Relaxed structures: Im-3m Ta(100) on Fm-3m MgS(100)

5 cells of Ta(100) on 4 of MgS(100), with [012] along [011]; the film is strained by −0.5% and −0.5% in the plane and +0.9% along its normal. The learned potential PET-MAD placed the film on the substrate, for up to three pairs of terminations. DFT then relaxed up to 6 Å on each side of the interface, with the rest of the substrate held and the rest of the film rigid, and the same atoms of each slab alone.

The interface (Mg28S28Ta35), relaxed in r2SCAN+rVV10:
91
Lattice="7.3259 0 0 0 7.3259 0 0 0 40.96" pbc="T T F"
S 1.83 1.828 6.649
S 5.493 1.828 6.649
S 1.83 5.491 6.649
S 5.493 5.491 6.649
Mg 3.66 3.662 6.833
Mg 7.323 3.662 6.833
Mg 3.66 7.325 6.833
Mg 7.323 7.325 6.833
Mg 1.831 1.831 9.261
Mg 5.494 1.831 9.261
S -0.001 3.66 9.341
S 3.662 3.66 9.341
Mg 1.831 5.494 9.261
Mg 5.494 5.494 9.261
S -0.001 7.323 9.341
S 3.662 7.323 9.341
Mg 0 0 11.905
Mg 3.663 0 11.905
S 1.831 1.831 11.905
S 5.494 1.831 11.905
Mg 0 3.663 11.905
Mg 3.663 3.663 11.905
S 1.831 5.494 11.905
S 5.494 5.494 11.905
S 0 0 14.495
S 3.663 0 14.495
Mg 1.831 1.831 14.495
Mg 5.494 1.831 14.495
S 0 3.663 14.495
S 3.663 3.663 14.495
Mg 1.831 5.494 14.495
Mg 5.494 5.494 14.495
Mg 0 0 17.085
Mg 3.663 0 17.085
S 1.831 1.831 17.085
S 5.494 1.831 17.085
Mg 0 3.663 17.085
Mg 3.663 3.663 17.085
S 1.831 5.494 17.085
S 5.494 5.494 17.085
Mg 1.832 1.831 19.608
Mg 5.496 1.83 19.727
S 3.698 3.687 19.689
S 7.304 3.696 19.692
Mg 1.831 5.496 19.727
Mg 5.497 5.496 19.672
S 3.686 7.294 19.693
S 7.296 7.304 19.695
S 1.835 1.836 22.055
Mg 3.682 0.208 22.275
S 5.499 1.831 22.35
Mg 7.308 3.462 22.272
Mg 3.466 3.686 22.261
S 1.832 5.494 22.349
Mg 0.213 7.312 22.286
S 5.494 5.489 22.939
Ta 5.97 0.366 24.576
Ta 4.992 3.29 24.575
Ta 0.365 5.004 24.579
Ta 3.289 5.982 24.572
Ta 1.841 1.865 24.678
Ta 1.063 7.025 26.146
Ta 3.972 1.08 26.161
Ta 7.001 2.602 26.156
Ta 2.584 3.997 26.171
Ta 5.487 5.499 26.291
Ta 6.193 0.387 27.828
Ta 1.82 1.84 27.764
Ta 4.78 3.299 27.834
Ta 0.366 4.803 27.83
Ta 3.278 6.215 27.831
Ta 4.019 1.113 29.53
Ta 6.95 2.578 29.53
Ta 2.554 4.044 29.53
Ta 5.484 5.509 29.53
Ta 1.089 6.974 29.53
Ta 6.216 0.38 31.219
Ta 1.82 1.845 31.219
Ta 4.751 3.311 31.219
Ta 0.355 4.776 31.219
Ta 3.285 6.241 31.219
Ta 4.015 1.113 32.892
Ta 6.945 2.578 32.892
Ta 2.55 4.043 32.892
Ta 5.48 5.508 32.892
Ta 1.085 6.974 32.892
Ta 6.211 0.381 34.349
Ta 1.815 1.846 34.349
Ta 4.745 3.311 34.349
Ta 0.35 4.777 34.349
Ta 3.28 6.242 34.349

The strained slab of Im-3m Ta(100) alone (Ta35), relaxed in r2SCAN+rVV10:
35
Lattice="7.3259 0 0 0 7.3259 0 0 0 23.04" pbc="T T F"
Ta 6.221 0.378 6.703
Ta 1.825 1.844 6.703
Ta 4.755 3.309 6.703
Ta 0.36 4.774 6.702
Ta 3.29 6.239 6.703
Ta 4.023 1.111 8.136
Ta 6.954 2.576 8.136
Ta 2.558 4.042 8.136
Ta 5.489 5.507 8.136
Ta 1.093 6.972 8.136
Ta 6.222 0.379 9.783
Ta 1.826 1.844 9.783
Ta 4.757 3.309 9.783
Ta 0.361 4.774 9.783
Ta 3.292 6.239 9.783
Ta 4.025 1.111 11.516
Ta 6.955 2.576 11.516
Ta 2.559 4.042 11.516
Ta 5.49 5.507 11.516
Ta 1.094 6.972 11.516
Ta 6.221 0.378 13.205
Ta 1.825 1.843 13.205
Ta 4.756 3.308 13.205
Ta 0.36 4.774 13.205
Ta 3.291 6.239 13.205
Ta 4.02 1.111 14.878
Ta 6.95 2.576 14.878
Ta 2.555 4.041 14.878
Ta 5.485 5.506 14.878
Ta 1.09 6.972 14.878
Ta 6.216 0.379 16.335
Ta 1.82 1.844 16.335
Ta 4.751 3.309 16.335
Ta 0.355 4.774 16.335
Ta 3.285 6.24 16.335
